Relaxed structures from a DFT study of an N vacancy near the interface of pseudomorphic Al0.25Ga0.75N on GaN(0001)

They can include metastable forms and reference structures, such as a clean host or a free molecule. Learned potentials proposed many of the starting structures, and made any amorphous part.

A periodic cell (Al20Ga140N159, net moment 1 μB), relaxed in r2SCAN:
319
Lattice="12.7344 0 0 0 11.0283 0 0 0 25.7721" pbc="T T T"
N 0.006 1.846 0.712
N 3.189 1.84 0.665
N 6.374 1.845 0.712
N 9.559 1.844 0.672
N 1.599 4.601 0.71
N 4.789 4.601 0.708
N 7.968 4.599 0.715
N 11.152 4.6 0.712
N 0.003 7.36 0.666
N 3.193 7.364 0.708
N 6.376 7.357 0.667
N 9.559 7.359 0.716
N 1.598 10.116 0.714
N 4.781 10.114 0.712
N 7.968 10.113 0.714
N 11.147 10.116 0.717
Ga 1.601 0.93 1.342
Ga 4.777 0.927 1.337
Ga 7.971 0.926 1.339
Ga 11.146 0.93 1.345
Ga 0.008 3.682 1.345
Ga 3.197 3.674 1.327
Ga 6.377 3.681 1.348
Ga 9.562 3.676 1.344
Ga 1.594 6.449 1.327
Ga 4.788 6.443 1.334
Ga 7.963 6.441 1.34
Ga 11.155 6.439 1.342
Ga 0.006 9.191 1.341
Ga 3.189 9.2 1.349
Ga 6.374 9.19 1.338
Ga 9.558 9.194 1.354
N 1.594 0.933 3.301
N 4.781 0.927 3.293
N 7.969 0.924 3.295
N 11.155 0.933 3.305
N 0.018 3.688 3.296
N 3.206 3.676 3.278
N 6.383 3.682 3.299
N 9.57 3.682 3.303
N 4.787 6.443 3.289
N 7.969 6.44 3.297
N 11.155 6.433 3.301
N 1.6 6.456 3.279
N 0.007 9.198 3.297
N 3.188 9.206 3.301
N 6.375 9.194 3.295
N 9.561 9.193 3.307
Ga 3.191 1.845 3.933
Ga 6.375 1.843 3.932
Ga 9.558 1.843 3.939
Ga 0.009 1.861 3.949
Ga 1.62 4.614 3.892
Ga 4.791 4.604 3.924
Ga 7.975 4.601 3.933
Ga 11.167 4.596 3.947
Ga 0.008 7.361 3.934
Ga 3.195 7.366 3.925
Ga 6.378 7.358 3.934
Ga 9.565 7.353 3.94
Ga 1.595 10.123 3.938
Ga 4.784 10.118 3.932
Ga 7.967 10.113 3.934
Ga 11.152 10.119 3.936
N 1.661 4.639 5.828
N 3.184 1.844 5.887
N 6.372 1.841 5.887
N 9.552 1.839 5.89
N 0.003 1.885 5.921
N 4.802 4.606 5.878
N 7.98 4.597 5.888
N 11.184 4.582 5.918
N 9.571 7.345 5.898
N 0.004 7.36 5.889
N 3.201 7.378 5.88
N 6.381 7.356 5.888
N 1.589 10.132 5.898
N 4.783 10.119 5.887
N 7.967 10.107 5.89
N 11.149 10.121 5.89
Ga 1.582 0.945 6.544
Ga 4.776 0.927 6.524
Ga 7.96 0.917 6.526
Ga 11.145 0.932 6.53
Ga 3.212 3.686 6.502
Ga 6.384 3.68 6.523
Ga 9.568 3.673 6.528
Ga 4.784 6.443 6.518
Ga 7.97 6.433 6.526
Ga 11.16 6.418 6.545
Ga 1.612 6.46 6.503
Ga 0.001 9.198 6.527
Ga 3.185 9.211 6.525
Ga 6.371 9.194 6.524
Ga 9.56 9.187 6.529
Ga 0.102 3.74 6.571
N 4.751 0.921 8.478
N 7.936 0.9 8.48
N 11.105 0.895 8.478
N 1.517 0.981 8.501
N 3.188 3.675 8.456
N 6.357 3.673 8.48
N 9.524 3.653 8.477
N 11.165 6.342 8.502
N 4.77 6.441 8.473
N 7.957 6.424 8.48
N 1.595 6.451 8.457
N 3.161 9.215 8.483
N 6.356 9.187 8.479
N 9.55 9.155 8.486
N 12.721 9.181 8.482
Ga 1.543 4.575 8.986
Ga 3.155 1.844 9.111
Ga 6.348 1.832 9.115
Ga 9.522 1.82 9.118
Ga 4.765 4.603 9.111
Ga 7.949 4.59 9.12
Ga 9.564 7.306 9.121
Ga 12.728 7.335 9.112
Ga 3.179 7.364 9.112
Ga 6.366 7.35 9.113
Ga 1.558 10.138 9.119
Ga 4.766 10.114 9.117
Ga 7.953 10.09 9.117
Ga 11.132 10.093 9.122
Ga 12.617 1.922 9.161
Ga 11.168 4.453 9.157
N 1.553 4.576 10.991
N 3.169 1.832 11.062
N 6.352 1.83 11.071
N 9.533 1.828 11.072
N 12.717 1.82 11.114
N 4.755 4.594 11.065
N 7.946 4.588 11.075
N 11.12 4.589 11.11
N 3.171 7.343 11.065
N 6.358 7.346 11.066
N 9.542 7.339 11.075
N 12.722 7.348 11.064
N 1.577 10.107 11.072
N 4.766 10.105 11.072
N 7.946 10.101 11.073
N 11.132 10.102 11.077
Ga 1.583 0.912 11.715
Ga 4.759 0.917 11.709
Ga 7.943 0.911 11.713
Ga 11.118 0.907 11.726
Ga 3.153 3.673 11.679
Ga 6.348 3.67 11.698
Ga 9.528 3.661 11.724
Ga 12.719 3.667 11.71
Ga 1.574 6.414 11.68
Ga 4.765 6.43 11.707
Ga 7.947 6.426 11.713
Ga 11.134 6.43 11.716
Ga 3.17 9.184 11.696
Ga 6.355 9.182 11.711
Ga 9.539 9.179 11.701
Ga 12.724 9.182 11.712
N 3.166 3.639 13.649
N 6.354 3.671 13.645
N 1.551 6.439 13.649
N 3.172 9.185 13.643
N 9.54 9.184 13.648
N 1.614 0.931 13.675
N 4.732 0.933 13.668
N 7.977 0.931 13.673
N 11.097 0.929 13.682
N 9.536 3.633 13.681
N 12.727 3.673 13.655
N 4.796 6.447 13.666
N 7.918 6.446 13.672
N 11.164 6.448 13.676
N 6.356 9.15 13.67
N 12.726 9.149 13.671
Al 3.173 1.838 14.269
Ga 6.355 1.834 14.287
Al 9.537 1.831 14.283
Ga 12.725 1.832 14.288
Ga 1.583 4.591 14.287
Ga 4.76 4.59 14.278
Ga 7.945 4.59 14.29
Ga 11.132 4.591 14.288
Ga 3.171 7.345 14.277
Al 6.357 7.348 14.274
Ga 9.541 7.347 14.29
Al 12.728 7.345 14.27
Ga 1.583 10.104 14.288
Ga 4.764 10.105 14.285
Ga 7.949 10.103 14.289
Ga 11.132 10.1 14.291
N 3.177 1.839 16.164
N 9.542 1.834 16.174
N 6.359 1.871 16.243
N 12.727 1.871 16.245
N 1.555 4.575 16.243
N 4.797 4.574 16.237
N 7.919 4.575 16.245
N 11.166 4.574 16.245
N 6.36 7.349 16.168
N 12.731 7.348 16.165
N 3.175 7.385 16.236
N 9.544 7.385 16.246
N 1.616 10.089 16.244
N 4.737 10.089 16.241
N 7.983 10.088 16.245
N 11.105 10.086 16.247
Ga 1.592 0.921 16.846
Ga 4.761 0.921 16.846
Ga 11.13 0.919 16.849
Ga 3.177 3.667 16.848
Al 6.358 3.674 16.843
Ga 9.543 3.667 16.849
Al 12.728 3.674 16.843
Ga 1.58 6.434 16.848
Ga 4.773 6.434 16.844
Ga 7.945 6.434 16.849
Ga 11.143 6.434 16.847
Al 3.177 9.187 16.841
Ga 6.359 9.181 16.848
Al 9.544 9.187 16.846
Ga 12.729 9.179 16.848
Ga 7.956 0.919 16.851
N 6.362 3.676 18.735
N 12.731 3.676 18.735
N 3.18 9.189 18.733
N 9.547 9.19 18.737
N 1.622 0.938 18.803
N 4.738 0.937 18.803
N 7.988 0.937 18.807
N 11.106 0.937 18.806
N 3.18 3.637 18.804
N 9.547 3.637 18.806
N 1.556 6.452 18.805
N 4.805 6.452 18.802
N 7.922 6.452 18.805
N 11.173 6.452 18.805
N 6.363 9.151 18.805
N 12.731 9.151 18.805
Al 3.18 1.838 19.408
Ga 6.363 1.844 19.41
Al 9.548 1.837 19.409
Ga 12.731 1.844 19.409
Ga 1.583 4.591 19.41
Ga 4.778 4.592 19.41
Ga 7.949 4.591 19.41
Ga 11.145 4.591 19.41
Ga 3.181 7.358 19.409
Al 6.364 7.352 19.408
Ga 9.548 7.358 19.41
Al 12.732 7.352 19.409
Ga 1.595 10.105 19.408
Ga 4.766 10.105 19.409
Ga 7.961 10.105 19.411
Ga 11.134 10.105 19.411
N 3.184 1.839 21.297
N 9.551 1.839 21.299
N 0 7.354 21.298
N 6.368 7.354 21.297
N 0 1.878 21.367
N 6.367 1.878 21.368
N 1.559 4.578 21.367
N 4.809 4.578 21.367
N 7.926 4.577 21.368
N 11.176 4.578 21.368
N 3.184 7.392 21.367
N 9.551 7.392 21.368
N 1.625 10.092 21.366
N 4.743 10.092 21.367
N 7.992 10.092 21.369
N 11.11 10.092 21.369
Ga 1.598 0.924 21.971
Ga 4.769 0.924 21.971
Ga 7.966 0.924 21.973
Ga 11.136 0.924 21.973
Al 0 3.678 21.973
Ga 3.184 3.67 21.971
Al 6.368 3.678 21.973
Ga 9.551 3.67 21.973
Ga 1.586 6.439 21.972
Ga 4.783 6.439 21.971
Ga 7.953 6.438 21.973
Ga 11.149 6.439 21.972
Ga 0 9.185 21.973
Al 3.184 9.193 21.972
Ga 6.367 9.184 21.972
Al 9.551 9.192 21.974
N 1.629 0.943 23.927
N 4.745 0.942 23.928
N 7.998 0.943 23.931
N 11.111 0.943 23.93
N 3.188 3.639 23.928
N 9.555 3.639 23.93
N 0.004 3.68 23.866
N 6.373 3.679 23.865
N 1.56 6.458 23.928
N 4.815 6.458 23.927
N 7.929 6.456 23.93
N 11.181 6.457 23.928
N 0.003 9.155 23.93
N 3.186 9.196 23.864
N 6.371 9.154 23.929
N 9.555 9.193 23.868
Ga 0.004 1.846 24.532
Al 3.187 1.84 24.539
Ga 6.371 1.846 24.532
Al 9.555 1.842 24.544
Ga 1.592 4.597 24.53
Ga 4.785 4.597 24.528
Ga 7.961 4.596 24.534
Ga 11.15 4.597 24.532
Al 0.002 7.357 24.54
Ga 3.189 7.362 24.529
Al 6.373 7.356 24.541
Ga 9.555 7.36 24.534
Ga 1.599 10.112 24.533
Ga 4.776 10.111 24.532
Ga 7.967 10.11 24.533
Ga 11.142 10.112 24.535

A periodic cell (Al20Ga140N159, net moment 1 μB), relaxed in r2SCAN:
319
Lattice="12.7344 0 0 0 11.0283 0 0 0 25.7721" pbc="T T T"
N 3.173 1.844 0.672
N 6.357 1.845 0.713
N 9.543 1.84 0.664
N 12.726 1.846 0.712
N 1.579 4.6 0.712
N 4.763 4.599 0.715
N 7.943 4.601 0.708
N 11.132 4.601 0.71
N 3.172 7.359 0.716
N 6.355 7.357 0.667
N 9.539 7.364 0.708
N 12.729 7.36 0.666
N 1.585 10.116 0.717
N 4.763 10.112 0.715
N 7.951 10.114 0.712
N 11.134 10.116 0.714
Ga 1.585 0.929 1.345
Ga 4.761 0.926 1.34
Ga 7.954 0.927 1.337
Ga 11.131 0.929 1.341
Ga 3.169 3.676 1.344
Ga 6.354 3.681 1.348
Ga 9.535 3.673 1.326
Ga 12.723 3.682 1.345
Ga 1.576 6.439 1.342
Ga 4.769 6.441 1.341
Ga 7.943 6.443 1.334
Ga 11.137 6.449 1.327
Ga 6.358 9.189 1.339
Ga 9.542 9.199 1.349
Ga 12.726 9.191 1.341
Ga 3.174 9.194 1.354
N 1.577 0.932 3.304
N 4.762 0.924 3.296
N 7.95 0.927 3.293
N 11.137 0.933 3.3
N 3.161 3.681 3.304
N 6.348 3.681 3.299
N 9.525 3.676 3.277
N 12.713 3.688 3.296
N 1.576 6.433 3.302
N 4.762 6.44 3.297
N 7.944 6.443 3.289
N 11.131 6.456 3.278
N 3.17 9.193 3.307
N 6.357 9.194 3.295
N 9.543 9.206 3.301
N 12.724 9.197 3.297
Ga 3.174 1.843 3.939
Ga 6.356 1.843 3.932
Ga 9.541 1.844 3.933
Ga 12.722 1.861 3.948
Ga 1.564 4.595 3.948
Ga 4.757 4.601 3.934
Ga 7.941 4.603 3.924
Ga 11.111 4.614 3.891
Ga 3.167 7.353 3.94
Ga 6.354 7.358 3.934
Ga 9.537 7.366 3.925
Ga 12.724 7.36 3.935
Ga 1.58 10.119 3.936
Ga 4.765 10.113 3.935
Ga 7.947 10.118 3.932
Ga 11.136 10.123 3.939
N 11.07 4.639 5.825
N 3.181 1.839 5.89
N 6.36 1.841 5.888
N 9.548 1.843 5.887
N 12.729 1.884 5.919
N 1.546 4.58 5.918
N 4.751 4.597 5.888
N 7.93 4.606 5.878
N 3.161 7.345 5.899
N 6.351 7.356 5.888
N 9.53 7.378 5.88
N 12.728 7.359 5.889
N 1.583 10.121 5.891
N 4.765 10.107 5.89
N 7.949 10.119 5.887
N 11.143 10.132 5.898
Ga 1.586 0.932 6.53
Ga 4.772 0.917 6.526
Ga 7.956 0.926 6.524
Ga 11.15 0.945 6.544
Ga 3.162 3.673 6.529
Ga 6.348 3.68 6.523
Ga 9.519 3.686 6.502
Ga 1.571 6.417 6.545
Ga 4.762 6.433 6.527
Ga 7.948 6.443 6.518
Ga 11.12 6.459 6.503
Ga 3.171 9.187 6.529
Ga 6.361 9.194 6.525
Ga 9.547 9.211 6.526
Ga 12.731 9.197 6.527
Ga 12.627 3.738 6.57
N 1.626 0.898 8.478
N 4.796 0.901 8.48
N 7.981 0.921 8.478
N 11.216 0.981 8.501
N 3.209 3.654 8.477
N 6.375 3.673 8.48
N 9.543 3.675 8.456
N 1.567 6.342 8.502
N 4.776 6.424 8.481
N 7.963 6.44 8.473
N 11.139 6.448 8.457
N 0.011 9.18 8.482
N 3.181 9.157 8.486
N 6.377 9.187 8.479
N 9.572 9.213 8.483
Ga 11.19 4.572 8.985
Ga 3.211 1.821 9.119
Ga 6.384 1.832 9.115
Ga 9.578 1.844 9.111
Ga 4.783 4.59 9.121
Ga 7.966 4.603 9.112
Ga 0.004 7.334 9.113
Ga 3.167 7.306 9.121
Ga 6.367 7.35 9.113
Ga 9.554 7.362 9.111
Ga 1.599 10.095 9.122
Ga 4.779 10.09 9.117
Ga 7.967 10.113 9.117
Ga 11.175 10.138 9.119
Ga 0.114 1.925 9.161
Ga 1.565 4.453 9.161
N 11.18 4.576 10.99
N 0.016 1.821 11.114
N 3.2 1.828 11.073
N 6.381 1.83 11.071
N 9.564 1.832 11.062
N 1.615 4.591 11.114
N 4.787 4.589 11.076
N 7.978 4.593 11.066
N 0.011 7.348 11.064
N 3.191 7.339 11.075
N 6.375 7.346 11.066
N 9.562 7.343 11.065
N 1.601 10.102 11.077
N 4.787 10.101 11.073
N 7.967 10.105 11.072
N 11.156 10.107 11.072
Ga 1.615 0.907 11.726
Ga 4.79 0.911 11.713
Ga 7.974 0.916 11.709
Ga 11.149 0.912 11.715
Ga 0.015 3.668 11.711
Ga 3.205 3.662 11.726
Ga 6.385 3.67 11.698
Ga 9.58 3.673 11.679
Ga 1.599 6.431 11.717
Ga 4.786 6.426 11.713
Ga 7.968 6.43 11.707
Ga 11.159 6.413 11.68
Ga 0.008 9.182 11.712
Ga 3.194 9.18 11.701
Ga 6.378 9.182 11.711
Ga 9.563 9.184 11.695
N 9.567 3.639 13.649
N 6.379 3.672 13.645
N 11.182 6.439 13.649
N 3.192 9.184 13.648
N 9.56 9.185 13.643
N 1.636 0.93 13.682
N 4.756 0.931 13.673
N 8 0.934 13.668
N 11.118 0.931 13.675
N 3.197 3.633 13.682
N 0.006 3.673 13.655
N 1.569 6.449 13.677
N 4.815 6.446 13.672
N 7.936 6.447 13.666
N 0.007 9.149 13.671
N 6.376 9.15 13.67
Ga 0.008 1.833 14.288
Al 3.196 1.831 14.283
Ga 6.378 1.834 14.287
Al 9.56 1.838 14.269
Ga 1.601 4.591 14.289
Ga 4.788 4.591 14.291
Ga 7.973 4.59 14.278
Ga 11.15 4.592 14.288
Al 0.004 7.345 14.27
Ga 3.192 7.348 14.291
Al 6.376 7.348 14.274
Ga 9.562 7.345 14.277
Ga 1.6 10.101 14.291
Ga 4.784 10.103 14.289
Ga 7.969 10.105 14.285
Ga 11.149 10.104 14.288
N 3.191 1.834 16.175
N 9.556 1.839 16.164
N 0.006 1.871 16.245
N 6.373 1.871 16.243
N 1.567 4.574 16.245
N 4.813 4.575 16.246
N 7.935 4.574 16.237
N 11.178 4.576 16.243
N 0.002 7.348 16.165
N 6.373 7.35 16.168
N 3.189 7.385 16.246
N 9.557 7.385 16.236
N 1.627 10.087 16.247
N 4.75 10.088 16.245
N 7.996 10.089 16.241
N 11.116 10.089 16.244
Ga 1.603 0.919 16.85
Ga 7.971 0.921 16.846
Ga 11.14 0.921 16.846
Al 0.005 3.674 16.843
Ga 3.189 3.667 16.85
Al 6.374 3.674 16.843
Ga 9.555 3.667 16.848
Ga 1.589 6.434 16.847
Ga 4.787 6.435 16.849
Ga 7.959 6.434 16.844
Ga 11.152 6.435 16.848
Ga 0.003 9.179 16.848
Al 3.188 9.187 16.846
Ga 6.373 9.181 16.848
Al 9.555 9.187 16.841
Ga 4.776 0.919 16.851
N 0.001 3.676 18.735
N 6.369 3.676 18.735
N 3.185 9.19 18.738
N 9.552 9.189 18.733
N 1.626 0.937 18.806
N 4.745 0.937 18.807
N 7.994 0.938 18.803
N 11.11 0.938 18.804
N 3.185 3.638 18.806
N 9.552 3.638 18.805
N 1.559 6.452 18.805
N 4.81 6.452 18.806
N 7.928 6.451 18.802
N 11.177 6.452 18.805
N 0.001 9.151 18.805
N 6.369 9.152 18.805
Ga 0.001 1.844 19.41
Al 3.185 1.838 19.41
Ga 6.369 1.844 19.41
Al 9.552 1.838 19.408
Ga 1.587 4.591 19.41
Ga 4.783 4.591 19.41
Ga 7.954 4.592 19.41
Ga 11.149 4.591 19.41
Al 0.001 7.352 19.409
Ga 3.184 7.358 19.41
Al 6.369 7.352 19.408
Ga 9.551 7.358 19.409
Ga 1.598 10.105 19.411
Ga 4.771 10.105 19.412
Ga 7.966 10.106 19.409
Ga 11.137 10.105 19.408
N 3.181 1.839 21.299
N 9.549 1.839 21.297
N 6.364 7.354 21.297
N 12.732 7.354 21.298
N 6.365 1.878 21.368
N 12.732 1.878 21.368
N 1.556 4.577 21.368
N 4.805 4.578 21.368
N 7.923 4.577 21.367
N 11.173 4.578 21.368
N 3.181 7.392 21.368
N 9.548 7.392 21.367
N 1.622 10.092 21.369
N 4.74 10.091 21.369
N 7.989 10.092 21.367
N 11.107 10.092 21.366
Ga 1.596 0.924 21.973
Ga 4.766 0.924 21.974
Ga 7.963 0.924 21.972
Ga 11.134 0.924 21.971
Ga 3.18 3.67 21.973
Al 6.363 3.678 21.973
Ga 9.547 3.67 21.971
Al 12.731 3.678 21.973
Ga 1.583 6.438 21.972
Ga 4.779 6.439 21.973
Ga 7.949 6.439 21.971
Ga 11.146 6.439 21.972
Al 3.18 9.192 21.975
Ga 6.364 9.184 21.972
Al 9.548 9.193 21.972
Ga 12.732 9.185 21.973
N 1.621 0.943 23.93
N 4.733 0.942 23.931
N 7.987 0.943 23.928
N 11.102 0.943 23.927
N 3.177 3.639 23.93
N 9.543 3.639 23.928
N 6.359 3.679 23.865
N 12.728 3.68 23.866
N 1.551 6.457 23.929
N 4.803 6.456 23.93
N 7.917 6.458 23.927
N 11.171 6.458 23.928
N 3.177 9.193 23.868
N 6.361 9.153 23.929
N 9.545 9.196 23.864
N 12.729 9.155 23.93
Al 3.176 1.842 24.544
Ga 6.36 1.846 24.532
Al 9.545 1.84 24.538
Ga 12.728 1.846 24.532
Ga 1.581 4.597 24.532
Ga 4.771 4.596 24.534
Ga 7.947 4.597 24.528
Ga 11.139 4.597 24.53
Ga 3.176 7.36 24.534
Al 6.359 7.356 24.541
Ga 9.543 7.362 24.529
Al 12.729 7.357 24.54
Ga 1.59 10.112 24.535
Ga 4.765 10.11 24.534
Ga 7.956 10.111 24.532
Ga 11.133 10.112 24.533

A periodic cell (Al20Ga140N159, charge -2, net moment 1 μB), relaxed in r2SCAN:
319
Lattice="12.7344 0 0 0 11.0283 0 0 0 25.7721" pbc="T T T"
N 3.195 1.84 0.657
N 6.381 1.848 0.71
N 9.565 1.848 0.671
N 0.012 1.85 0.707
N 1.608 4.607 0.703
N 4.799 4.606 0.7
N 7.978 4.603 0.714
N 11.159 4.604 0.707
N 0.006 7.366 0.659
N 3.202 7.371 0.701
N 6.385 7.362 0.664
N 9.567 7.362 0.715
N 1.603 10.121 0.711
N 4.788 10.118 0.71
N 7.975 10.116 0.714
N 11.152 10.121 0.717
Ga 1.605 0.935 1.348
Ga 4.782 0.932 1.341
Ga 7.979 0.93 1.345
Ga 0.016 3.686 1.347
Ga 3.207 3.675 1.32
Ga 4.795 6.448 1.334
Ga 7.971 6.445 1.346
Ga 11.163 6.441 1.349
Ga 1.6 6.458 1.321
Ga 0.012 9.196 1.346
Ga 6.38 9.193 1.343
Ga 11.154 0.935 1.354
Ga 6.387 3.685 1.351
Ga 9.572 3.68 1.352
Ga 3.194 9.206 1.353
Ga 9.565 9.197 1.361
N 1.599 0.942 3.3
N 4.79 0.933 3.292
N 7.978 0.927 3.297
N 11.166 0.94 3.308
N 0.034 3.696 3.287
N 3.227 3.676 3.259
N 6.398 3.686 3.297
N 9.586 3.686 3.306
N 4.796 6.45 3.284
N 7.98 6.445 3.298
N 11.166 6.433 3.302
N 1.61 6.475 3.26
N 0.015 9.204 3.298
N 3.195 9.218 3.3
N 6.383 9.199 3.295
N 9.57 9.195 3.31
Ga 6.384 1.848 3.938
Ga 9.568 1.848 3.95
Ga 3.195 1.851 3.937
Ga 1.642 4.627 3.87
Ga 4.802 4.608 3.923
Ga 7.99 4.604 3.941
Ga 0.015 7.365 3.94
Ga 3.203 7.375 3.925
Ga 6.388 7.361 3.94
Ga 4.791 10.125 3.938
Ga 7.976 10.115 3.943
Ga 11.16 10.127 3.946
Ga 0.018 1.879 3.974
Ga 11.19 4.595 3.973
Ga 9.579 7.352 3.953
Ga 1.599 10.135 3.95
N 1.72 4.676 5.767
N 3.185 1.849 5.886
N 6.377 1.845 5.89
N 9.556 1.84 5.894
N 0.007 1.914 5.932
N 4.827 4.615 5.871
N 7.997 4.599 5.889
N 11.215 4.572 5.929
N 9.586 7.341 5.907
N 0.01 7.363 5.889
N 3.22 7.401 5.873
N 6.393 7.361 5.889
N 1.59 10.146 5.906
N 4.79 10.129 5.889
N 7.975 10.107 5.895
N 11.154 10.126 5.894
Ga 4.775 0.937 6.53
Ga 7.966 0.919 6.533
Ga 11.158 0.943 6.546
Ga 3.228 3.699 6.492
Ga 6.399 3.685 6.53
Ga 9.592 3.677 6.543
Ga 4.792 6.45 6.518
Ga 7.981 6.433 6.534
Ga 1.63 6.471 6.493
Ga 0.004 9.198 6.537
Ga 3.188 9.227 6.533
Ga 6.375 9.198 6.53
Ga 9.571 9.184 6.539
Ga 1.568 0.968 6.568
Ga 11.177 6.397 6.57
Ga 0.191 3.791 6.655
N 3.213 3.68 8.444
N 1.615 6.48 8.444
N 4.736 0.926 8.482
N 7.915 0.886 8.486
N 11.068 0.857 8.483
N 1.469 1.013 8.522
N 9.483 3.638 8.481
N 6.351 3.673 8.484
N 11.175 6.285 8.524
N 4.772 6.449 8.472
N 7.954 6.418 8.486
N 9.544 9.126 8.494
N 3.154 9.236 8.488
N 6.349 9.186 8.483
N 12.715 9.171 8.489
Ga 1.491 4.553 8.846
Ga 6.335 1.833 9.114
Ga 9.504 1.808 9.117
Ga 3.126 1.858 9.104
Ga 4.758 4.606 9.107
Ga 7.942 4.583 9.123
Ga 6.367 7.348 9.114
Ga 9.582 7.269 9.124
Ga 12.729 7.31 9.107
Ga 3.177 7.376 9.107
Ga 4.759 10.121 9.118
Ga 7.953 10.077 9.118
Ga 11.123 10.077 9.125
Ga 1.537 10.163 9.118
Ga 12.506 2.007 9.196
Ga 11.197 4.309 9.197
N 1.529 4.564 10.944
N 3.158 1.829 11.063
N 6.342 1.826 11.075
N 9.521 1.82 11.082
N 4.744 4.592 11.066
N 7.931 4.583 11.084
N 3.166 7.339 11.065
N 6.352 7.343 11.07
N 9.533 7.332 11.082
N 12.714 7.34 11.066
N 1.57 10.101 11.076
N 4.759 10.104 11.077
N 7.939 10.095 11.078
N 11.122 10.089 11.086
N 12.704 1.795 11.161
N 11.093 4.589 11.16
Ga 1.572 0.906 11.715
Ga 4.745 0.917 11.704
Ga 7.933 0.906 11.712
Ga 11.107 0.894 11.735
Ga 3.124 3.678 11.652
Ga 6.333 3.667 11.696
Ga 9.514 3.655 11.735
Ga 12.707 3.659 11.699
Ga 1.565 6.389 11.652
Ga 4.756 6.426 11.701
Ga 7.941 6.419 11.713
Ga 11.126 6.421 11.717
Ga 3.16 9.178 11.69
Ga 6.347 9.178 11.709
Ga 9.531 9.169 11.699
Ga 12.719 9.172 11.707
N 3.156 3.636 13.64
N 6.344 3.667 13.649
N 1.545 6.432 13.64
N 3.167 9.18 13.643
N 1.612 0.924 13.685
N 4.725 0.93 13.67
N 7.967 0.925 13.678
N 11.083 0.92 13.698
N 9.522 3.624 13.698
N 12.722 3.669 13.661
N 4.791 6.443 13.667
N 7.91 6.441 13.678
N 11.158 6.449 13.687
N 6.349 9.145 13.674
N 12.72 9.144 13.674
N 9.531 9.178 13.653
Al 3.165 1.837 14.262
Ga 6.346 1.83 14.284
Al 9.527 1.824 14.287
Ga 12.718 1.828 14.278
Ga 1.575 4.587 14.279
Ga 4.748 4.585 14.269
Ga 7.935 4.586 14.29
Ga 11.126 4.586 14.279
Ga 3.162 7.339 14.267
Al 6.35 7.343 14.271
Ga 9.535 7.343 14.29
Al 12.725 7.34 14.263
Ga 1.578 10.099 14.284
Ga 4.756 10.102 14.279
Ga 7.942 10.098 14.286
Ga 11.126 10.092 14.29
N 3.173 1.838 16.162
N 9.535 1.83 16.181
N 6.354 1.869 16.245
N 12.722 1.867 16.244
N 1.551 4.573 16.242
N 4.792 4.571 16.235
N 7.912 4.572 16.25
N 11.16 4.571 16.245
N 6.355 7.347 16.168
N 12.728 7.345 16.164
N 3.171 7.382 16.234
N 9.538 7.382 16.25
N 1.612 10.085 16.246
N 4.732 10.087 16.241
N 7.978 10.085 16.247
N 11.1 10.081 16.25
Ga 1.588 0.919 16.839
Ga 4.755 0.919 16.841
Ga 7.95 0.916 16.849
Ga 11.126 0.915 16.845
Ga 3.172 3.666 16.843
Al 6.352 3.672 16.839
Ga 9.539 3.665 16.845
Al 12.723 3.67 16.836
Ga 1.577 6.431 16.842
Ga 4.768 6.431 16.838
Ga 7.94 6.432 16.846
Ga 11.14 6.431 16.841
Al 3.173 9.183 16.836
Ga 6.354 9.178 16.844
Al 9.539 9.184 16.845
Ga 12.726 9.175 16.844
N 6.36 3.674 18.733
N 12.729 3.674 18.731
N 3.179 9.187 18.73
N 9.544 9.188 18.737
N 1.621 0.937 18.8
N 4.736 0.936 18.802
N 7.985 0.936 18.807
N 11.104 0.935 18.805
N 3.178 3.636 18.802
N 9.545 3.636 18.805
N 1.554 6.451 18.803
N 4.803 6.45 18.799
N 7.92 6.451 18.805
N 11.172 6.451 18.802
N 6.361 9.15 18.803
N 12.729 9.149 18.804
Al 3.179 1.837 19.404
Ga 6.361 1.843 19.407
Al 9.546 1.836 19.406
Ga 12.73 1.843 19.404
Ga 1.581 4.59 19.405
Ga 4.776 4.591 19.406
Ga 7.948 4.59 19.407
Ga 11.144 4.59 19.405
Ga 3.179 7.357 19.405
Al 6.362 7.351 19.405
Ga 9.547 7.357 19.407
Al 12.73 7.351 19.405
Ga 1.593 10.104 19.403
Ga 4.764 10.104 19.405
Ga 7.959 10.104 19.41
Ga 11.132 10.104 19.407
N 3.185 1.84 21.293
N 9.551 1.84 21.295
N 0.001 7.355 21.294
N 6.369 7.355 21.294
N 0 1.878 21.363
N 6.368 1.878 21.365
N 1.56 4.578 21.363
N 4.81 4.578 21.364
N 7.927 4.578 21.365
N 11.177 4.578 21.364
N 3.185 7.393 21.363
N 9.552 7.393 21.366
N 1.626 10.092 21.362
N 4.744 10.092 21.363
N 7.993 10.092 21.368
N 11.11 10.092 21.366
Ga 1.599 0.925 21.968
Ga 4.77 0.925 21.969
Ga 7.968 0.925 21.973
Ga 11.137 0.925 21.971
Al 0.001 3.678 21.969
Ga 3.185 3.67 21.968
Al 6.37 3.678 21.971
Ga 9.553 3.67 21.971
Ga 1.586 6.44 21.969
Ga 4.784 6.44 21.968
Ga 7.954 6.439 21.971
Ga 11.15 6.439 21.97
Ga 0.001 9.186 21.97
Al 3.185 9.194 21.969
Ga 6.368 9.185 21.971
Al 9.553 9.192 21.974
N 1.633 0.945 23.922
N 4.749 0.945 23.924
N 8.003 0.945 23.928
N 11.114 0.945 23.927
N 3.193 3.641 23.923
N 9.559 3.64 23.926
N 0.007 3.682 23.86
N 6.378 3.681 23.861
N 1.564 6.462 23.924
N 4.82 6.461 23.922
N 7.933 6.458 23.927
N 11.184 6.459 23.924
N 0.006 9.158 23.925
N 3.19 9.2 23.859
N 6.375 9.156 23.927
N 9.559 9.195 23.865
Ga 0.007 1.848 24.532
Al 3.191 1.841 24.536
Ga 6.376 1.848 24.533
Al 9.56 1.845 24.546
Ga 1.596 4.6 24.528
Ga 4.791 4.6 24.526
Ga 7.966 4.598 24.536
Ga 11.155 4.599 24.532
Al 0.005 7.361 24.538
Ga 3.194 7.366 24.526
Al 6.378 7.359 24.541
Ga 9.56 7.362 24.537
Ga 1.602 10.115 24.534
Ga 4.779 10.113 24.533
Ga 7.972 10.112 24.537
Ga 11.146 10.114 24.538
